Relaxed surfaces of Ni13Pd2 (P-1)

Miller indices refer to the conventional cell with roughly a = 6.1 Å, b = 6.1 Å, c = 6.1 Å, alpha = 116.7°, beta = 116.9°, gamma = 91.4°. A slab's termination, or an adsorbate's site, needn't be the most stable one. Unless it was free, the lattice is the bulk crystal's, which may come from another functional.

A (1-11) slab (52 Ni and 8 Pd atoms, net moment 42.3 μB), relaxed in r2SCAN with the first 23 atoms held:
60
Lattice="6.3811 0 0 -0.4236 8.4543 0 0 0 26.4978" pbc="T T F"
Pd 5.978 4.212 11.04
Ni 0.018 7.161 11.283
Ni 1.886 5.281 11.369
Ni 4.281 6.085 11.699
Ni 2.348 7.499 11.923
Ni 3.634 3.83 12.042
Ni 4.92 0.16 12.161
Ni 2.987 1.574 12.385
Ni 5.383 2.378 12.715
Ni 0.87 0.498 12.801
Pd 1.291 3.448 13.044
Ni 5.361 4.709 13.486
Ni 0.929 6.247 13.453
Ni 3.156 5.506 13.787
Ni 5.105 7.045 13.755
Pd 2.794 8.306 14.197
Ni 3.639 2.801 14.439
Ni 5.506 0.921 14.526
Ni 1.521 1.725 14.855
Ni 5.969 3.139 15.08
Ni 0.45 7.924 15.199
Ni 1.737 4.255 15.317
Ni -0.196 5.669 15.542
Ni 5.127 5.021 7.225
Ni 0.668 6.47 7.396
Ni 4.795 7.382 7.45
Ni 3.003 5.911 7.717
Pd 2.809 0.096 7.79
Ni 5.054 1.221 8.283
Ni 3.197 2.829 8.342
Ni 1.007 2.014 8.5
Ni 1.301 4.467 8.721
Ni 5.521 3.408 8.759
Ni 0.047 8.229 8.936
Ni 5.735 5.927 9.262
Ni 1.764 6.721 9.583
Ni 3.604 4.775 9.69
Pd 4.056 7.808 9.871
Ni 2.268 0.657 10.243
Ni 4.213 2.156 10.405
Ni 1.923 3.002 10.499
Ni 0.05 1.396 10.686
Ni 2.225 6.453 15.881
Ni 4.057 4.603 15.969
Pd 4.503 7.586 16.247
Ni 4.468 1.951 16.549
Ni 2.574 0.319 16.668
Ni 0.286 1.179 16.811
Ni 2.237 2.678 16.953
Pd 0.002 4.04 17.451
Ni 0.479 6.874 17.549
Ni 2.295 5.035 17.722
Ni 4.65 5.825 18.003
Ni 4.061 3.541 18.292
Ni 2.768 7.279 18.352
Ni 5.019 8.145 18.593
Ni 3.599 1.21 18.691
Ni 1.355 0.468 18.756
Ni 5.827 1.991 18.828
Pd 1.773 2.917 19.335

A (20-1) slab (52 Ni and 8 Pd atoms, net moment 42.2 μB), relaxed in r2SCAN with the first 23 atoms held:
60
Lattice="6.0719 0 0 0.4715 9.2841 0 0 0 25.9707" pbc="T T F"
Ni 4.743 6.473 10.901
Ni 3.636 2.521 11.108
Ni 4.92 0.48 11.219
Ni 3.308 8.562 11.198
Ni 0.874 7.845 11.447
Pd 1.344 1.204 11.483
Pd 1.705 3.815 12.207
Ni 2.647 6.459 12.243
Ni 4.201 4.54 12.471
Ni 6.285 5.741 12.492
Ni 5.485 2.499 12.582
Ni 4.849 7.831 12.789
Ni 3.634 1.156 13.182
Ni 5.923 0.252 13.355
Ni 2.612 8.631 13.529
Ni 1.397 1.956 13.922
Ni 0.761 7.289 14.129
Ni 6.033 4.046 14.219
Ni 2.046 5.248 14.24
Ni 3.599 3.329 14.468
Pd 4.541 5.972 14.504
Pd 4.903 8.583 15.228
Ni 5.373 1.942 15.264
Ni 0.359 0.462 7.511
Ni 4.308 1.278 7.524
Ni 2.066 2.086 7.568
Ni 3.022 8.873 7.66
Ni 6.123 3.279 7.857
Ni 1.086 7.234 7.971
Ni 1.938 4.836 8.204
Pd 5.177 5.557 8.52
Ni 3.868 3.289 8.683
Pd 5.161 8.341 9.038
Ni 3.017 6.945 9.241
Ni 3.063 1.024 9.488
Ni 5.638 1.696 9.477
Ni 1.559 8.894 9.529
Ni 1.6 3.066 9.705
Ni 1.04 5.844 10.198
Ni 3.198 4.83 10.32
Ni 5.566 3.97 10.553
Ni 0.889 0.078 15.468
Ni 2.958 1.24 15.561
Ni 2.595 7.272 15.609
Ni 1.469 3.27 15.85
Ni 0.733 5.831 16.147
Ni 3.059 4.956 16.331
Ni 5.289 4.077 16.527
Ni 4.583 6.727 16.927
Ni 4.754 0.767 17.35
Ni 3.434 2.752 17.25
Ni 0.653 8.056 17.276
Ni 3.126 8.801 17.294
Pd 1.133 1.446 17.561
Ni 2.394 6.599 18.001
Pd 1.526 4.121 18.242
Ni 5.388 2.85 18.486
Ni 4.062 4.858 18.455
Ni 6.134 6.062 18.489
Ni 4.847 8.078 18.714

A (-111) slab (52 Ni and 8 Pd atoms, net moment 42.4 μB), relaxed in r2SCAN with the first 23 atoms held:
60
Lattice="6.3341 0 0 -0.3829 8.4562 0 0 0 26.6954" pbc="T T F"
Ni 1.637 1.774 11.036
Pd 1.902 4.604 11.285
Ni 0.009 6.251 11.307
Ni 5.974 3.717 11.617
Ni 4.277 5.24 12.038
Ni 3.608 2.878 12.081
Ni 5.482 1.5 12.152
Ni 4.43 7.594 12.195
Ni 3.116 0.661 12.616
Ni 2.363 6.583 12.926
Pd 0.47 8.23 12.948
Ni 1.119 2.603 13.197
Ni 0.323 5.296 13.499
Ni 2.755 4.378 13.706
Ni 5.188 3.46 13.913
Ni 4.392 6.152 14.215
Pd 5.041 0.526 14.464
Ni 3.147 2.173 14.486
Ni 2.395 8.095 14.797
Ni 1.081 1.161 15.217
Ni 1.903 5.878 15.331
Ni 0.029 7.256 15.26
Ni 1.234 3.516 15.374
Ni 3.232 4.093 7.351
Ni 0.864 5.027 7.36
Ni 5.55 3.383 7.697
Ni 4.848 5.804 7.887
Ni 3.617 1.875 8.145
Pd 5.505 0.167 8.166
Ni 2.857 7.77 8.393
Ni 1.618 3.179 8.813
Ni 0.535 6.956 8.832
Ni 1.59 0.822 8.898
Ni 2.437 5.578 9.001
Ni -0.03 4.763 9.479
Ni 5.984 2.179 9.725
Pd 3.998 3.755 9.805
Ni 4.346 6.673 10.004
Ni 3.949 0.868 10.319
Ni -0.332 8.445 10.524
Ni 2.072 7.499 10.721
Ni 5.89 5.057 15.851
Ni 5.531 2.522 16.117
Pd 3.617 4.162 16.11
Ni 3.883 6.982 16.414
Ni 3.556 1.208 16.676
Ni 5.891 0.285 16.891
Ni 1.535 7.953 17.032
Ni 1.333 2.073 17.312
Pd 1.452 4.784 17.712
Ni 5.944 6.509 17.784
Ni 5.487 3.998 18.024
Ni 3.788 5.562 18.313
Ni 3.208 3.169 18.419
Ni 5.057 1.776 18.536
Ni 4.072 7.857 18.611
Ni 2.79 0.941 18.958
Ni 1.944 6.895 18.979
Pd 0.495 0.187 19.216
Ni 0.886 2.799 19.351

A (001) slab (78 Ni and 12 Pd atoms, net moment 62.7 μB), relaxed in r2SCAN:
90
Lattice="6.0719 0 0 0.2971 12.0944 0 0 0 28.1941" pbc="T T F"
Ni 4.712 8.065 7.403
Ni 4.845 1.969 7.559
Ni 5.489 11.502 7.579
Ni 3.262 3.858 7.974
Pd 1.985 7.932 8.027
Ni 3.549 10.08 8.007
Pd 1.32 2.034 8.099
Ni 3.296 0.312 8.486
Ni 3.87 6.107 8.496
Ni 1.532 11.381 8.666
Ni 5.592 3.962 8.766
Ni 1.598 5.382 8.801
Ni 5.997 9.527 8.797
Ni 5.943 6.963 9.212
Ni 5.531 0.744 9.44
Ni 3.989 8.29 9.55
Ni 3.727 2.328 9.57
Ni 1.645 3.474 10.137
Ni 1.992 9.54 10.07
Ni 4.183 10.707 10.188
Ni 3.833 4.64 10.296
Pd 1.813 0.957 10.602
Pd 2.004 7.052 10.678
Ni 0.147 5.153 10.779
Ni 0.419 11.048 10.823
Ni 5.551 2.697 11.007
Ni 5.819 8.681 11.055
Ni 4.467 6.718 11.372
Ni 4.273 0.674 11.453
Ni 3.491 8.853 11.813
Ni 3.212 2.76 11.853
Ni 2.536 11.018 12.041
Ni 2.252 4.953 12.086
Ni 0.35 0.65 12.592
Ni 0.504 6.678 12.635
Ni 0.995 2.987 12.731
Pd 4.776 4.666 12.792
Ni 1.256 9.018 12.774
Pd 5.046 10.697 12.806
Ni 2.792 0.81 13.415
Ni 2.941 6.923 13.358
Ni 4.863 2.187 13.463
Ni 5.064 8.239 13.479
Ni 2.854 3.475 14.112
Ni 0.994 4.958 14.118
Ni 3.12 9.58 14.076
Ni 1.261 11.064 14.082
Ni 5.027 0.257 14.731
Ni 5.123 6.3 14.715
Ni 1.025 1.635 14.779
Ni 1.173 7.616 14.836
Pd 5.141 3.842 15.388
Ni 2.859 5.521 15.42
Pd 5.41 9.873 15.402
Ni 3.12 11.552 15.463
Ni 3.467 1.794 15.602
Ni 3.611 7.861 15.559
Ni 1.863 9.586 16.108
Ni 1.578 3.52 16.154
Ni 0.902 11.779 16.341
Ni 0.624 5.685 16.381
Ni 5.616 1.77 16.741
Ni 5.719 7.821 16.822
Ni 4.368 5.858 17.139
Ni 4.635 11.842 17.187
Ni 3.696 3.49 17.371
Ni 3.967 9.386 17.415
Pd 2.111 7.487 17.516
Pd 2.005 1.487 17.592
Ni 0.282 9.898 17.898
Ni 6.003 3.831 18.006
Ni 2.123 4.999 18.124
Ni 2.47 11.065 18.057
Ni 0.091 0.116 18.624
Ni 6.197 6.248 18.644
Ni 4.359 1.7 18.754
Ni 4.244 7.576 18.982
Ni 4.189 5.012 19.397
Ni 2.517 9.156 19.393
Ni 4.594 10.576 19.428
Ni 2.583 3.158 19.528
Ni 0.521 2.132 19.708
Ni 0.244 8.432 19.698
Pd 2.498 0.411 20.095
Ni 0.566 4.459 20.187
Pd 2.13 6.607 20.168
Ni 0.853 10.68 20.22
Ni 5.045 0.476 20.635
Ni 4.698 3.036 20.615
Ni 5.475 6.473 20.791

A (1-10) slab (39 Ni and 6 Pd atoms, net moment 31.7 μB), relaxed in r2SCAN with the first 15 atoms held:
45
Lattice="6.0789 0 0 -0.6071 6.4586 0 0 0 26.5142" pbc="T T F"
Ni 1.784 0.715 11.478
Ni -0.052 4.642 11.719
Pd 3.692 2.787 11.928
Pd 5.11 0.475 12.271
Ni 2.168 5.078 12.48
Ni 0.938 2.547 12.722
Ni 4.404 4.748 13.5
Ni 3.014 1.001 13.622
Ni 0.382 6.301 13.606
Ni 4.973 2.393 14.122
Ni 2.723 3.262 14.268
Ni 0.472 4.13 14.415
Ni 5.063 0.222 14.931
Ni 2.431 5.523 14.915
Ni 1.042 1.776 15.037
Ni 4.482 3.603 7.234
Pd 0.262 6.15 7.591
Ni 3.257 1.263 7.67
Pd 1.928 3.776 7.771
Ni 5.495 1.704 8.314
Ni 3.811 5.656 8.347
Ni 1.617 1.641 9.239
Ni -0.223 4.171 9.163
Ni 3.727 3.095 9.319
Ni 1.697 5.651 9.601
Ni -0.562 6.431 9.97
Ni 3.85 0.865 10.071
Ni 5.805 2.336 10.635
Ni 1.734 3.541 10.591
Ni 3.783 4.998 10.731
Ni 4.509 4.007 15.827
Ni 3.278 1.484 16.035
Pd 0.345 6.032 16.258
Pd 1.783 3.713 16.613
Ni 5.529 1.89 16.815
Ni 3.626 5.865 17.066
Ni 1.695 1.509 17.899
Ni 3.712 2.972 17.997
Ni -0.365 4.253 17.982
Ni 1.6 5.671 18.421
Ni 6.014 0.046 18.554
Ni 3.808 0.847 18.871
Ni 5.723 2.271 19.131
Ni 1.712 3.484 19.186
Ni 3.718 4.955 19.225

A (02-1) slab (52 Ni and 8 Pd atoms, net moment 42.2 μB), relaxed in r2SCAN with the first 21 atoms held:
60
Lattice="6.049 0 0 -0.3745 9.2885 0 0 0 26.3444" pbc="T T F"
Ni 4.863 4.749 11.241
Ni 3.362 2.729 11.643
Pd 0.895 3.384 11.563
Ni 5.301 1.444 11.73
Pd 1.719 0.789 11.81
Ni 3.425 8.712 12.132
Ni 2.842 5.278 12.507
Ni 4.857 6.724 12.63
Ni 1.466 7.392 12.617
Ni 0.494 5.217 13.142
Ni 5.525 8.974 13.202
Ni 4.882 3.443 13.261
Ni 3.91 1.268 13.786
Ni 0.519 1.936 13.774
Ni 2.534 3.382 13.897
Ni 1.576 9.236 14.272
Pd 3.658 7.871 14.594
Ni 0.075 7.216 14.674
Pd 4.481 5.276 14.841
Ni 2.015 5.931 14.761
Ni 0.514 3.911 15.163
Ni 5.746 0.444 7.428
Ni 1.29 2.234 7.494
Ni 5.255 3.244 7.45
Ni 3.703 1.535 7.84
Ni 2.952 3.84 7.96
Ni 1.921 0.079 8.155
Pd 3.695 8.103 8.401
Ni 0.045 7.645 8.647
Pd 4.713 5.511 8.733
Ni 2.015 6.212 8.687
Ni 0.735 4.132 9.014
Ni 0.206 0.97 9.565
Ni 2.194 2.257 9.61
Ni 4.709 2.897 9.658
Ni 3.844 0.608 10.071
Ni 2.745 4.555 10.203
Ni 1.741 8.194 10.21
Ni 0.747 6.045 10.71
Ni 3.504 6.766 10.678
Ni 5.47 8.262 10.881
Ni 5.991 0.486 15.551
Ni 1.952 1.92 15.658
Ni 4.566 2.631 15.706
Ni 3.616 0.408 16.201
Ni 2.609 4.179 16.231
Ni 1.599 7.934 16.262
Ni 0.56 5.738 16.757
Ni 3.328 6.46 16.8
Ni 5.296 7.93 16.992
Ni 4.633 4.428 17.435
Pd 0.673 3.024 17.596
Ni 3.225 2.432 17.728
Pd 1.501 0.464 17.84
Ni 5.136 1.046 17.797
Ni 3.228 8.372 18.163
Ni 2.504 5.004 18.438
Ni 1.14 7.159 18.514
Ni 4.597 6.479 18.714
Ni 0.268 5.015 19.007

A (11-1) slab (39 Ni and 6 Pd atoms, net moment 31.8 μB), relaxed in r2SCAN:
45
Lattice="6.3341 0 0 -0.4403 6.3659 0 0 0 27.205" pbc="T T F"
Ni -0.301 5.38 7.232
Ni 2.056 0.28 7.909
Ni 5.883 1.194 7.928
Ni 1.608 4.396 8.453
Ni 3.951 5.759 8.605
Ni 3.664 1.727 8.756
Pd 5.463 3.545 8.874
Ni -0.039 5.955 9.412
Pd 1.334 2.05 9.629
Ni 3.267 3.786 9.972
Ni 5.274 1.302 10.333
Ni 2.376 6.066 10.334
Ni 0.754 4.198 10.776
Ni 4.665 5.415 11.17
Ni 3.144 1.841 11.366
Ni 0.826 0.32 11.622
Ni 5.12 3.198 11.862
Ni 2.631 4.284 12.154
Ni 5.077 0.979 12.668
Ni 1.122 2.436 12.7
Ni 0.304 4.733 13.01
Pd 2.68 0.188 13.303
Ni 3.521 2.586 13.602
Pd 4.362 4.984 13.902
Ni 0.405 0.439 14.195
Ni 5.92 2.735 14.505
Ni 1.966 4.192 14.537
Ni 4.411 0.887 15.051
Ni 1.923 1.974 15.343
Ni -0.117 4.851 15.583
Ni 3.899 3.33 15.839
Ni 1.937 6.122 16.035
Ni -0.045 0.973 16.429
Ni 1.769 3.87 16.872
Ni 4.227 5.472 16.871
Ni 3.776 1.385 17.233
Pd 5.709 3.122 17.576
Ni 0.307 5.582 17.793
Pd 1.58 1.627 18.331
Ni 3.378 3.444 18.449
Ni 2.651 5.779 18.6
Ni 5.434 0.775 18.752
Ni 1.16 3.977 19.277
Ni 4.987 4.892 19.296
Ni 0.57 6.157 19.973
